Relaxed surfaces of SrGeO3 (C2/c)

Miller indices refer to the conventional cell with roughly a = 12.5 Å, b = 7.3 Å, c = 11.3 Å, beta = 111.3°. A slab's termination, or an adsorbate's site, needn't be the most stable one. Unless it was free, the lattice is the bulk crystal's, which may come from another functional.

A (10-1) slab with H added as an adsorbate (12 Ge, 1 H, 36 O and 12 Sr atoms, net moment 1 μB), relaxed in r2SCAN with the first 42 atoms held:
61
Lattice="7.2726 0 0 0 13.4813 0 0 0 25.7666" pbc="T T F"
O 0.906 2.546 6.574
O 2.73 9.287 6.574
Sr 1.969 4.418 7.691
Sr 1.667 11.158 7.691
Ge 0.388 1.526 7.814
Ge 3.248 8.266 7.814
O 5.877 1.474 8.1
O 5.032 8.214 8.1
O 2.857 6.626 8.198
O 0.78 13.366 8.198
O 4.12 3.802 8.331
O 6.788 10.543 8.331
Ge 4.826 2.47 9.137
Ge 6.083 9.21 9.137
Sr 5.345 5.878 9.236
Sr 5.564 12.619 9.236
O 1.077 2.385 9.301
O 2.559 9.125 9.301
O 0.644 5.067 9.843
O 2.993 11.808 9.843
O 4.092 1.256 10.114
O 6.817 7.997 10.114
O 5.809 3.38 10.362
O 5.1 10.121 10.362
Ge 0.315 3.488 10.472
Ge 3.322 10.228 10.472
Sr 1.915 0.413 10.749
Sr 1.721 7.153 10.749
O 4.273 6.291 11.278
O 6.636 13.032 11.278
O 0.637 2.743 11.988
O 3 9.483 11.988
Sr 5.358 1.881 12.517
Sr 5.551 8.621 12.517
Ge 3.951 5.546 12.794
Ge 6.958 12.287 12.794
O 2.173 5.654 12.904
O 1.464 12.394 12.904
O 3.181 1.037 13.153
O 0.456 7.778 13.153
O 4.28 3.967 13.424
O 6.629 10.707 13.424
Sr 1.703 3.159 14.018
O 4.725 6.638 13.965
Sr 1.895 9.917 14.034
O 6.196 13.353 14.027
Ge 1.193 6.568 14.13
Ge 2.443 13.316 14.139
O 6.56 2.442 14.865
O 0.496 5.249 14.96
O 3.158 11.99 14.956
O 4.428 9.111 15.053
O 1.442 0.875 15.18
O 2.244 7.568 15.163
Ge 4.021 7.477 15.449
Ge 6.914 0.794 15.489
Sr 5.617 4.597 15.526
Sr 5.309 11.247 15.464
O 7.178 12.413 16.404
O 4.531 6.457 16.692
H 0.597 12.561 17.054

A (10-1) slab with H added as an adsorbate (12 Ge, 1 H, 36 O and 12 Sr atoms), relaxed in r2SCAN with the first 42 atoms held:
61
Lattice="7.2726 0 0 0 13.4813 0 0 0 25.7666" pbc="T T F"
O 0.906 2.546 6.574
O 2.73 9.287 6.574
Sr 1.969 4.418 7.691
Sr 1.667 11.158 7.691
Ge 0.388 1.526 7.814
Ge 3.248 8.266 7.814
O 5.877 1.474 8.1
O 5.032 8.214 8.1
O 2.857 6.626 8.198
O 0.78 13.366 8.198
O 4.12 3.802 8.331
O 6.788 10.543 8.331
Ge 4.826 2.47 9.137
Ge 6.083 9.21 9.137
Sr 5.345 5.878 9.236
Sr 5.564 12.619 9.236
O 1.077 2.385 9.301
O 2.559 9.125 9.301
O 0.644 5.067 9.843
O 2.993 11.808 9.843
O 4.092 1.256 10.114
O 6.817 7.997 10.114
O 5.809 3.38 10.362
O 5.1 10.121 10.362
Ge 0.315 3.488 10.472
Ge 3.322 10.228 10.472
Sr 1.915 0.413 10.749
Sr 1.721 7.153 10.749
O 4.273 6.291 11.278
O 6.636 13.032 11.278
O 0.637 2.743 11.988
O 3 9.483 11.988
Sr 5.358 1.881 12.517
Sr 5.551 8.621 12.517
Ge 3.951 5.546 12.794
Ge 6.958 12.287 12.794
O 2.173 5.654 12.904
O 1.464 12.394 12.904
O 3.181 1.037 13.153
O 0.456 7.778 13.153
O 4.28 3.967 13.424
O 6.629 10.707 13.424
Sr 1.706 3.16 14.017
O 4.724 6.638 13.966
Sr 1.895 9.915 14.032
O 6.196 13.351 14.031
Ge 1.193 6.568 14.13
Ge 2.445 13.314 14.139
O 6.557 2.446 14.867
O 0.497 5.249 14.961
O 4.427 9.114 15.049
O 3.153 11.985 14.958
O 1.443 0.871 15.184
O 2.244 7.568 15.164
Ge 4.021 7.481 15.449
Ge 6.914 0.799 15.489
Sr 5.617 4.602 15.531
Sr 5.306 11.249 15.466
O 7.14 12.443 16.451
O 4.533 6.463 16.693
H 0.546 12.597 17.115

A (10-1) slab (12 Ge, 36 O and 12 Sr atoms), relaxed in r2SCAN with the first 42 atoms held:
60
Lattice="7.2726 0 0 0 13.4813 0 0 0 25.7666" pbc="T T F"
O 0.906 2.546 6.574
O 2.73 9.287 6.574
Sr 1.969 4.418 7.691
Sr 1.667 11.158 7.691
Ge 0.388 1.526 7.814
Ge 3.248 8.266 7.814
O 5.877 1.474 8.1
O 5.032 8.214 8.1
O 2.857 6.626 8.198
O 0.78 13.366 8.198
O 4.12 3.802 8.331
O 6.788 10.543 8.331
Ge 4.826 2.47 9.137
Ge 6.083 9.21 9.137
Sr 5.345 5.878 9.236
Sr 5.564 12.619 9.236
O 1.077 2.385 9.301
O 2.559 9.125 9.301
O 0.644 5.067 9.843
O 2.993 11.808 9.843
O 4.092 1.256 10.114
O 6.817 7.997 10.114
O 5.809 3.38 10.362
O 5.1 10.121 10.362
Ge 0.315 3.488 10.472
Ge 3.322 10.228 10.472
Sr 1.915 0.413 10.749
Sr 1.721 7.153 10.749
O 4.273 6.291 11.278
O 6.636 13.032 11.278
O 0.637 2.743 11.988
O 3 9.483 11.988
Sr 5.358 1.881 12.517
Sr 5.551 8.621 12.517
Ge 3.951 5.546 12.794
Ge 6.958 12.287 12.794
O 2.173 5.654 12.904
O 1.464 12.394 12.904
O 3.181 1.037 13.153
O 0.456 7.778 13.153
O 4.28 3.967 13.424
O 6.629 10.707 13.424
Sr 1.708 3.154 14.031
O 4.714 6.649 13.965
Sr 1.929 9.896 14.032
O 6.196 13.39 13.965
Ge 1.19 6.564 14.129
Ge 2.446 13.305 14.129
O 0.484 5.232 14.937
O 3.153 11.973 14.936
O 6.492 2.406 15.073
O 4.417 9.148 15.067
O 1.395 0.819 15.165
O 2.241 7.56 15.166
Ge 6.885 0.765 15.454
Ge 4.025 7.507 15.453
Sr 5.607 4.616 15.576
Sr 5.304 11.356 15.574
O 4.542 6.487 16.693
O 6.373 13.223 16.693

A (10-1) slab (12 Ge, 36 O and 12 Sr atoms), relaxed in HSE06+D4 with the first 42 atoms held:
60
Lattice="7.2726 0 0 0 13.4813 0 0 0 25.7666" pbc="T T F"
O 0.906 2.546 6.574
O 2.73 9.287 6.574
Sr 1.969 4.418 7.691
Sr 1.667 11.158 7.691
Ge 0.388 1.526 7.814
Ge 3.248 8.266 7.814
O 5.877 1.474 8.1
O 5.032 8.214 8.1
O 2.857 6.626 8.198
O 0.78 13.366 8.198
O 4.12 3.802 8.331
O 6.788 10.543 8.331
Ge 4.826 2.47 9.137
Ge 6.083 9.21 9.137
Sr 5.345 5.878 9.236
Sr 5.564 12.619 9.236
O 1.077 2.385 9.301
O 2.559 9.125 9.301
O 0.644 5.067 9.843
O 2.993 11.808 9.843
O 4.092 1.256 10.114
O 6.817 7.997 10.114
O 5.809 3.38 10.362
O 5.1 10.121 10.362
Ge 0.315 3.488 10.472
Ge 3.322 10.228 10.472
Sr 1.915 0.413 10.749
Sr 1.721 7.153 10.749
O 4.273 6.291 11.278
O 6.636 13.032 11.278
O 0.637 2.743 11.988
O 3 9.483 11.988
Sr 5.358 1.881 12.517
Sr 5.551 8.621 12.517
Ge 3.951 5.546 12.794
Ge 6.958 12.287 12.794
O 2.173 5.654 12.904
O 1.464 12.394 12.904
O 3.181 1.037 13.153
O 0.456 7.778 13.153
O 4.28 3.967 13.424
O 6.629 10.707 13.424
Sr 1.705 3.152 14.018
O 4.714 6.652 13.951
Sr 1.931 9.892 14.018
O 6.195 13.393 13.951
Ge 1.189 6.564 14.122
Ge 2.447 13.304 14.122
O 0.486 5.23 14.92
O 3.15 11.97 14.92
O 6.491 2.398 15.062
O 4.418 9.139 15.062
O 1.391 0.813 15.152
O 2.246 7.554 15.152
Ge 6.883 0.76 15.438
Ge 4.026 7.501 15.438
Sr 5.619 4.608 15.554
Sr 5.29 11.349 15.554
O 4.547 6.468 16.661
O 6.362 13.209 16.661

A (10-1) slab with H added as an adsorbate (12 Ge, 1 H, 36 O and 12 Sr atoms, net moment 1 μB), relaxed in HSE06+D4 with the first 42 atoms held:
61
Lattice="7.2726 0 0 0 13.4813 0 0 0 25.7666" pbc="T T F"
O 0.906 2.546 6.574
O 2.73 9.287 6.574
Sr 1.969 4.418 7.691
Sr 1.667 11.158 7.691
Ge 0.388 1.526 7.814
Ge 3.248 8.266 7.814
O 5.877 1.474 8.1
O 5.032 8.214 8.1
O 2.857 6.626 8.198
O 0.78 13.366 8.198
O 4.12 3.802 8.331
O 6.788 10.543 8.331
Ge 4.826 2.47 9.137
Ge 6.083 9.21 9.137
Sr 5.345 5.878 9.236
Sr 5.564 12.619 9.236
O 1.077 2.385 9.301
O 2.559 9.125 9.301
O 0.644 5.067 9.843
O 2.993 11.808 9.843
O 4.092 1.256 10.114
O 6.817 7.997 10.114
O 5.809 3.38 10.362
O 5.1 10.121 10.362
Ge 0.315 3.488 10.472
Ge 3.322 10.228 10.472
Sr 1.915 0.413 10.749
Sr 1.721 7.153 10.749
O 4.273 6.291 11.278
O 6.636 13.032 11.278
O 0.637 2.743 11.988
O 3 9.483 11.988
Sr 5.358 1.881 12.517
Sr 5.551 8.621 12.517
Ge 3.951 5.546 12.794
Ge 6.958 12.287 12.794
O 2.173 5.654 12.904
O 1.464 12.394 12.904
O 3.181 1.037 13.153
O 0.456 7.778 13.153
O 4.28 3.967 13.424
O 6.629 10.707 13.424
O 4.722 6.645 13.947
Sr 1.697 3.151 14.008
Sr 1.89 9.91 14.016
O 6.2 13.352 14.017
Ge 1.192 6.565 14.12
Ge 2.446 13.312 14.128
O 6.565 2.434 14.847
O 0.49 5.25 14.941
O 3.163 11.983 14.929
O 2.251 7.561 15.143
O 4.44 9.094 15.066
O 1.44 0.86 15.166
Ge 4.021 7.463 15.436
Sr 5.295 11.23 15.444
Ge 6.917 0.791 15.474
Sr 5.627 4.58 15.506
O 7.127 12.432 16.401
O 4.52 6.418 16.659
H 0.504 12.561 17.094

A (10-1) slab with F added as an adsorbate (1 F, 12 Ge, 36 O and 12 Sr atoms, net moment 1 μB), relaxed in r2SCAN with the first 42 atoms held:
61
Lattice="7.2726 0 0 0 13.4813 0 0 0 25.7666" pbc="T T F"
O 0.906 2.546 6.574
O 2.73 9.287 6.574
Sr 1.969 4.418 7.691
Sr 1.667 11.158 7.691
Ge 0.388 1.526 7.814
Ge 3.248 8.266 7.814
O 5.877 1.474 8.1
O 5.032 8.214 8.1
O 2.857 6.626 8.198
O 0.78 13.366 8.198
O 4.12 3.802 8.331
O 6.788 10.543 8.331
Ge 4.826 2.47 9.137
Ge 6.083 9.21 9.137
Sr 5.345 5.878 9.236
Sr 5.564 12.619 9.236
O 1.077 2.385 9.301
O 2.559 9.125 9.301
O 0.644 5.067 9.843
O 2.993 11.808 9.843
O 4.092 1.256 10.114
O 6.817 7.997 10.114
O 5.809 3.38 10.362
O 5.1 10.121 10.362
Ge 0.315 3.488 10.472
Ge 3.322 10.228 10.472
Sr 1.915 0.413 10.749
Sr 1.721 7.153 10.749
O 4.273 6.291 11.278
O 6.636 13.032 11.278
O 0.637 2.743 11.988
O 3 9.483 11.988
Sr 5.358 1.881 12.517
Sr 5.551 8.621 12.517
Ge 3.951 5.546 12.794
Ge 6.958 12.287 12.794
O 2.173 5.654 12.904
O 1.464 12.394 12.904
O 3.181 1.037 13.153
O 0.456 7.778 13.153
O 4.28 3.967 13.424
O 6.629 10.707 13.424
O 4.656 6.677 14.004
Sr 1.853 9.923 13.991
O 6.19 13.368 13.976
Ge 1.116 6.511 14.109
Ge 2.445 13.315 14.13
Sr 1.745 3.25 14.159
O 0.233 5.252 14.82
O 3.134 11.961 14.926
O 6.459 2.361 15.113
O 1.396 0.813 15.178
O 2.12 7.538 15.207
O 4.369 9.127 15.175
Ge 3.867 7.502 15.379
Ge 6.892 0.732 15.468
Sr 5.426 4.442 15.599
Sr 5.279 11.367 15.575
F 3.086 4.795 15.779
O 6.398 13.165 16.699
O 4.42 6.615 16.82

A (10-1) slab with F added as an adsorbate (1 F, 12 Ge, 36 O and 12 Sr atoms, net moment 1 μB), relaxed in r2SCAN with the first 42 atoms held:
61
Lattice="7.2726 0 0 0 13.4813 0 0 0 25.7666" pbc="T T F"
O 0.906 2.546 6.574
O 2.73 9.287 6.574
Sr 1.969 4.418 7.691
Sr 1.667 11.158 7.691
Ge 0.388 1.526 7.814
Ge 3.248 8.266 7.814
O 5.877 1.474 8.1
O 5.032 8.214 8.1
O 2.857 6.626 8.198
O 0.78 13.366 8.198
O 4.12 3.802 8.331
O 6.788 10.543 8.331
Ge 4.826 2.47 9.137
Ge 6.083 9.21 9.137
Sr 5.345 5.878 9.236
Sr 5.564 12.619 9.236
O 1.077 2.385 9.301
O 2.559 9.125 9.301
O 0.644 5.067 9.843
O 2.993 11.808 9.843
O 4.092 1.256 10.114
O 6.817 7.997 10.114
O 5.809 3.38 10.362
O 5.1 10.121 10.362
Ge 0.315 3.488 10.472
Ge 3.322 10.228 10.472
Sr 1.915 0.413 10.749
Sr 1.721 7.153 10.749
O 4.273 6.291 11.278
O 6.636 13.032 11.278
O 0.637 2.743 11.988
O 3 9.483 11.988
Sr 5.358 1.881 12.517
Sr 5.551 8.621 12.517
Ge 3.951 5.546 12.794
Ge 6.958 12.287 12.794
O 2.173 5.654 12.904
O 1.464 12.394 12.904
O 3.181 1.037 13.153
O 0.456 7.778 13.153
O 4.28 3.967 13.424
O 6.629 10.707 13.424
Sr 1.739 3.139 14.016
Sr 1.888 9.94 13.982
O 6.187 13.389 13.953
Ge 1.209 6.58 14.132
O 4.64 6.603 14.081
Ge 2.453 13.301 14.13
O 4.422 9.204 14.644
O 0.537 5.231 14.95
O 3.151 11.977 14.945
O 6.504 2.37 15.041
O 1.398 0.812 15.165
O 2.17 7.619 15.213
Ge 6.888 0.726 15.44
Sr 5.673 4.519 15.453
Ge 3.906 7.83 15.545
Sr 5.256 11.285 15.631
O 4.599 6.448 16.42
O 6.361 13.197 16.68
F 3.753 8.771 17.08

A (10-1) slab with F added as an adsorbate (1 F, 12 Ge, 36 O and 12 Sr atoms, net moment 1 μB), relaxed in HSE06+D4 with the first 42 atoms held:
61
Lattice="7.2726 0 0 0 13.4813 0 0 0 25.7666" pbc="T T F"
O 0.906 2.546 6.574
O 2.73 9.287 6.574
Sr 1.969 4.418 7.691
Sr 1.667 11.158 7.691
Ge 0.388 1.526 7.814
Ge 3.248 8.266 7.814
O 5.877 1.474 8.1
O 5.032 8.214 8.1
O 2.857 6.626 8.198
O 0.78 13.366 8.198
O 4.12 3.802 8.331
O 6.788 10.543 8.331
Ge 4.826 2.47 9.137
Ge 6.083 9.21 9.137
Sr 5.345 5.878 9.236
Sr 5.564 12.619 9.236
O 1.077 2.385 9.301
O 2.559 9.125 9.301
O 0.644 5.067 9.843
O 2.993 11.808 9.843
O 4.092 1.256 10.114
O 6.817 7.997 10.114
O 5.809 3.38 10.362
O 5.1 10.121 10.362
Ge 0.315 3.488 10.472
Ge 3.322 10.228 10.472
Sr 1.915 0.413 10.749
Sr 1.721 7.153 10.749
O 4.273 6.291 11.278
O 6.636 13.032 11.278
O 0.637 2.743 11.988
O 3 9.483 11.988
Sr 5.358 1.881 12.517
Sr 5.551 8.621 12.517
Ge 3.951 5.546 12.794
Ge 6.958 12.287 12.794
O 2.173 5.654 12.904
O 1.464 12.394 12.904
O 3.181 1.037 13.153
O 0.456 7.778 13.153
O 4.28 3.967 13.424
O 6.629 10.707 13.424
O 4.645 6.667 14.015
Sr 1.844 9.94 13.965
O 6.188 13.366 13.965
Ge 1.094 6.493 14.093
Ge 2.446 13.315 14.121
Sr 1.75 3.218 14.195
O 0.202 5.249 14.802
O 3.132 11.959 14.905
O 6.441 2.334 15.124
O 4.342 9.16 15.098
O 1.383 0.788 15.167
O 2.121 7.484 15.216
Ge 3.859 7.547 15.337
Ge 6.889 0.713 15.461
Sr 5.265 11.378 15.549
Sr 5.394 4.377 15.602
F 3.07 4.366 15.89
O 6.395 13.133 16.676
O 4.465 6.739 16.823
